Relaxed structures: R-3m PdCoO2(0001) on P-6m2 ZrTe(10-11)

8 cells of PdCoO2(0001) on 3 of ZrTe(10-11), with [14-50] along [1-10-1]; the film is strained by +4.0% and +0.8% in the plane and −0.7% along its normal. The learned potential PET-MAD placed the film on the substrate, for up to three pairs of terminations. DFT then relaxed up to 6 Å on each side of the interface, with the rest of the substrate held and the rest of the film rigid, and the same atoms of each slab alone.

The interface (16 Co, 32 O, 16 Pd, 15 Te and 15 Zr atoms), relaxed in r2SCAN+rVV10:
94
Lattice="-5.6781 -5.0745 0 5.6781 -5.0745 0 0 0 36" pbc="T T F"
Te -1.895 -6.232 6.547
Te 1.89 -6.232 6.547
Te -0.003 -1.157 6.547
Zr 0 -8.3 7.297
Zr -1.893 -3.225 7.297
Zr 1.893 -3.225 7.297
Te -3.785 -4.195 9.22
Te 0.001 -4.195 9.22
Te 3.786 -4.195 9.22
Zr -1.892 -6.392 9.533
Zr 1.894 -6.392 9.533
Zr 0.001 -1.317 9.533
Te 0 -7.126 11.695
Te -1.893 -2.051 11.695
Te 1.893 -2.051 11.695
Zr -3.785 -4.236 12.112
Zr 0 -4.236 12.112
Zr 3.785 -4.236 12.112
Te 0.001 -10.024 14.152
Te -1.876 -4.975 14.301
Te 1.878 -4.975 14.3
Zr -1.857 -2.089 14.548
Zr 1.86 -2.09 14.549
Zr 0.001 -7.23 14.578
Te -1.986 -7.787 16.764
Te 1.995 -7.784 16.762
Te 0.001 -2.037 16.822
O 0.009 -5.258 17.547
Zr -1.771 -4.719 18.114
Zr 1.793 -4.728 18.116
Zr 0.011 -9.357 18.339
O -2.756 -5.809 19.578
O 2.789 -5.81 19.577
O -1.42 -3.411 19.618
O 1.453 -3.412 19.617
O 0.017 -0.768 19.647
O -1.316 -8.475 19.667
O 1.348 -8.478 19.666
Co -2.796 -7.566 20.615
Co 2.829 -7.567 20.615
Co 0.017 -2.51 20.617
Co 0.017 -7.51 20.722
Co -1.324 -5.059 20.709
Co 1.357 -5.06 20.708
Co -4.226 -5.04 20.683
Co 4.259 -5.04 20.682
O -1.423 -1.669 21.543
O 1.457 -1.67 21.543
O 0.017 -9.313 21.618
O -1.392 -6.696 21.583
O 1.425 -6.697 21.583
O 0.017 -4.168 21.601
O -2.842 -4.138 21.584
O 2.876 -4.138 21.584
Pd 0.017 -9.293 23.595
Pd -1.4 -6.704 23.589
Pd 1.435 -6.704 23.59
Pd -2.838 -4.154 23.582
Pd 0.017 -4.17 23.596
Pd 2.872 -4.154 23.582
Pd -1.411 -1.653 23.571
Pd 1.445 -1.654 23.571
O 0.018 -9.255 25.576
O -1.402 -6.718 25.576
O 1.437 -6.718 25.576
O -2.821 -4.181 25.576
O 0.018 -4.181 25.576
O 2.857 -4.181 25.576
O -1.402 -1.644 25.576
O 1.437 -1.644 25.576
Co -1.402 -8.398 26.505
Co 1.437 -8.398 26.505
Co -2.822 -5.86 26.505
Co 0.017 -5.86 26.505
Co 2.856 -5.86 26.505
Co -1.402 -3.323 26.505
Co 1.437 -3.323 26.505
Co 0.017 -0.786 26.505
O -2.821 -7.542 27.42
O 0.018 -7.542 27.42
O 2.857 -7.542 27.42
O -4.241 -5.005 27.42
O -1.402 -5.005 27.42
O 1.437 -5.005 27.42
O 4.277 -5.005 27.42
O 0.018 -2.467 27.42
Pd -2.809 -7.562 29.466
Pd 0.03 -7.562 29.466
Pd 2.869 -7.562 29.466
Pd -4.229 -5.024 29.466
Pd -1.39 -5.024 29.466
Pd 1.449 -5.024 29.466
Pd 4.288 -5.024 29.466
Pd 0.03 -2.487 29.466

The strained slab of R-3m PdCoO2(0001) alone (16 Co, 32 O and 16 Pd atoms), relaxed in r2SCAN+rVV10:
64
Lattice="-5.6781 -5.0745 0 5.6781 -5.0745 0 0 0 23.04" pbc="T T F"
O -1.395 -8.389 6.672
O 1.443 -8.389 6.672
O -2.815 -5.852 6.672
O 0.024 -5.852 6.672
O 2.863 -5.852 6.672
O -1.395 -3.315 6.672
O 1.443 -3.315 6.672
O 0.024 -0.777 6.672
Co -2.815 -7.538 7.533
Co 0.024 -7.538 7.533
Co 2.863 -7.538 7.532
Co -4.234 -5 7.533
Co -1.395 -5 7.533
Co 1.444 -5 7.533
Co 4.283 -5 7.533
Co 0.024 -2.463 7.533
O 0.024 -9.216 8.488
O -1.395 -6.679 8.488
O 1.444 -6.679 8.488
O -2.815 -4.142 8.488
O 0.024 -4.142 8.488
O 2.863 -4.142 8.488
O -1.396 -1.604 8.488
O 1.444 -1.605 8.488
Pd 0.025 -9.226 10.463
Pd -1.395 -6.689 10.463
Pd 1.444 -6.689 10.463
Pd -2.815 -4.152 10.463
Pd 0.025 -4.152 10.462
Pd 2.864 -4.152 10.463
Pd -1.395 -1.615 10.463
Pd 1.444 -1.615 10.463
O 0.025 -9.234 12.46
O -1.395 -6.697 12.46
O 1.444 -6.697 12.46
O -2.814 -4.16 12.46
O 0.025 -4.16 12.46
O 2.864 -4.16 12.46
O -1.395 -1.623 12.46
O 1.444 -1.622 12.46
Co -1.395 -8.376 13.389
Co 1.444 -8.376 13.389
Co -2.815 -5.839 13.389
Co 0.024 -5.839 13.389
Co 2.863 -5.839 13.389
Co -1.395 -3.302 13.389
Co 1.444 -3.302 13.389
Co 0.024 -0.765 13.389
O -2.814 -7.521 14.304
O 0.025 -7.521 14.304
O 2.864 -7.521 14.304
O -4.233 -4.983 14.304
O -1.394 -4.983 14.304
O 1.445 -4.983 14.304
O 4.284 -4.983 14.304
O 0.025 -2.446 14.304
Pd -2.802 -7.541 16.35
Pd 0.037 -7.541 16.35
Pd 2.876 -7.541 16.35
Pd -4.222 -5.003 16.35
Pd -1.383 -5.003 16.35
Pd 1.457 -5.003 16.35
Pd 4.295 -5.003 16.35
Pd 0.037 -2.466 16.35

The interface (16 Co, 32 O, 16 Pd, 15 Te and 15 Zr atoms), relaxed in r2SCAN+rVV10:
94
Lattice="-5.6781 -5.0745 0 5.6781 -5.0745 0 0 0 35.84" pbc="T T F"
Te -1.895 -6.232 6.758
Te 1.89 -6.232 6.758
Te -0.003 -1.157 6.758
Zr 0 -8.3 7.508
Zr -1.893 -3.225 7.508
Zr 1.893 -3.225 7.508
Te -3.785 -4.195 9.431
Te 0.001 -4.195 9.431
Te 3.786 -4.195 9.431
Zr -1.892 -6.392 9.744
Zr 1.894 -6.392 9.744
Zr 0.001 -1.317 9.744
Te 0 -7.126 11.906
Te -1.893 -2.051 11.906
Te 1.893 -2.051 11.906
Zr -3.785 -4.236 12.323
Zr 0 -4.236 12.323
Zr 3.785 -4.236 12.323
Te -0.001 -10.023 14.383
Te -1.89 -4.958 14.395
Te 1.888 -4.958 14.395
Zr -1.887 -2.066 14.849
Zr 1.884 -2.066 14.85
Zr -0.002 -7.153 14.897
Te -1.952 -7.887 17.018
Te 1.947 -7.888 17.016
Te -0.003 -2.809 16.994
Zr -0.003 -10.06 17.282
Zr -1.848 -5.057 17.301
Zr 1.842 -5.056 17.302
Pd -0.012 -6.256 19.199
Pd -2.713 -6.679 19.339
Pd 2.688 -6.682 19.341
Pd -4.198 -4.226 19.311
Pd 4.172 -4.23 19.308
Pd -1.436 -3.879 19.44
Pd 1.411 -3.879 19.439
Pd -0.012 -1.57 19.363
O -0.017 -6.552 21.435
O -2.858 -6.564 21.45
O 2.824 -6.564 21.451
O -4.278 -4.041 21.452
O -1.434 -4.041 21.518
O 1.4 -4.041 21.518
O 4.244 -4.041 21.451
O -0.017 -1.489 21.459
Co -0.017 -9.955 22.397
Co -1.433 -7.421 22.379
Co 1.398 -7.421 22.38
Co -2.862 -4.89 22.41
Co -0.017 -4.901 22.424
Co 2.828 -4.89 22.41
Co -1.437 -2.347 22.41
Co 1.402 -2.347 22.41
O -0.017 -8.277 23.321
O -1.442 -5.758 23.335
O 1.408 -5.758 23.335
O -4.281 -5.741 23.332
O 4.246 -5.741 23.332
O -2.864 -3.204 23.334
O -0.017 -3.201 23.345
O 2.83 -3.204 23.333
Pd -0.018 -8.274 25.323
Pd -4.277 -5.737 25.323
Pd -1.438 -5.737 25.323
Pd 1.401 -5.737 25.323
Pd 4.24 -5.737 25.323
Pd -2.857 -3.2 25.323
Pd -0.018 -3.2 25.323
Pd 2.821 -3.2 25.323
O -0.021 -8.265 27.289
O -4.279 -5.728 27.289
O -1.44 -5.728 27.289
O 1.399 -5.728 27.289
O 4.238 -5.728 27.289
O -2.86 -3.19 27.289
O -0.02 -3.19 27.289
O 2.818 -3.19 27.289
Co -2.86 -6.584 28.245
Co -0.021 -6.584 28.245
Co 2.818 -6.584 28.245
Co -4.279 -4.047 28.245
Co -1.44 -4.047 28.245
Co 1.399 -4.047 28.245
Co 4.238 -4.047 28.245
Co -0.021 -1.51 28.245
O -0.02 -9.973 29.084
O -1.44 -7.436 29.084
O 1.399 -7.436 29.084
O -2.859 -4.899 29.084
O -0.02 -4.899 29.084
O 2.819 -4.899 29.084
O -1.44 -2.361 29.084
O 1.399 -2.361 29.084

The strained slab of R-3m PdCoO2(0001) alone (16 Co, 32 O and 16 Pd atoms), relaxed in r2SCAN+rVV10:
64
Lattice="-5.6781 -5.0745 0 5.6781 -5.0745 0 0 0 23.04" pbc="T T F"
Pd -2.857 -6.554 6.701
Pd -0.018 -6.554 6.701
Pd 2.821 -6.554 6.701
Pd -4.277 -4.017 6.701
Pd -1.438 -4.017 6.701
Pd 1.401 -4.017 6.701
Pd 4.24 -4.017 6.701
Pd -0.018 -1.48 6.701
O -2.862 -6.537 8.725
O -0.023 -6.538 8.725
O 2.816 -6.538 8.725
O -4.281 -4.001 8.724
O -1.442 -4 8.725
O 1.397 -4 8.725
O 4.236 -4.001 8.725
O -0.023 -1.463 8.725
Co -0.023 -9.932 9.656
Co -1.443 -7.395 9.656
Co 1.397 -7.395 9.656
Co -2.862 -4.857 9.656
Co -0.023 -4.858 9.656
Co 2.816 -4.858 9.656
Co -1.442 -2.32 9.656
Co 1.397 -2.321 9.656
O -0.023 -8.252 10.591
O -4.281 -5.715 10.591
O -1.442 -5.715 10.591
O 1.397 -5.715 10.591
O 4.236 -5.714 10.591
O -2.861 -3.177 10.591
O -0.023 -3.177 10.591
O 2.816 -3.177 10.591
Pd -0.024 -8.244 12.587
Pd -4.282 -5.707 12.587
Pd -1.443 -5.707 12.587
Pd 1.396 -5.707 12.587
Pd 4.235 -5.707 12.587
Pd -2.863 -3.169 12.587
Pd -0.024 -3.169 12.587
Pd 2.815 -3.169 12.587
O -0.026 -8.234 14.553
O -4.284 -5.697 14.553
O -1.445 -5.697 14.553
O 1.394 -5.697 14.553
O 4.233 -5.697 14.553
O -2.865 -3.16 14.553
O -0.026 -3.16 14.553
O 2.813 -3.16 14.553
Co -2.865 -6.554 15.509
Co -0.026 -6.554 15.509
Co 2.813 -6.554 15.509
Co -4.285 -4.016 15.509
Co -1.446 -4.016 15.509
Co 1.393 -4.016 15.509
Co 4.232 -4.016 15.509
Co -0.026 -1.479 15.509
O -0.026 -9.943 16.348
O -1.445 -7.405 16.348
O 1.394 -7.405 16.348
O -2.864 -4.868 16.348
O -0.025 -4.868 16.348
O 2.814 -4.868 16.348
O -1.445 -2.331 16.348
O 1.394 -2.331 16.348
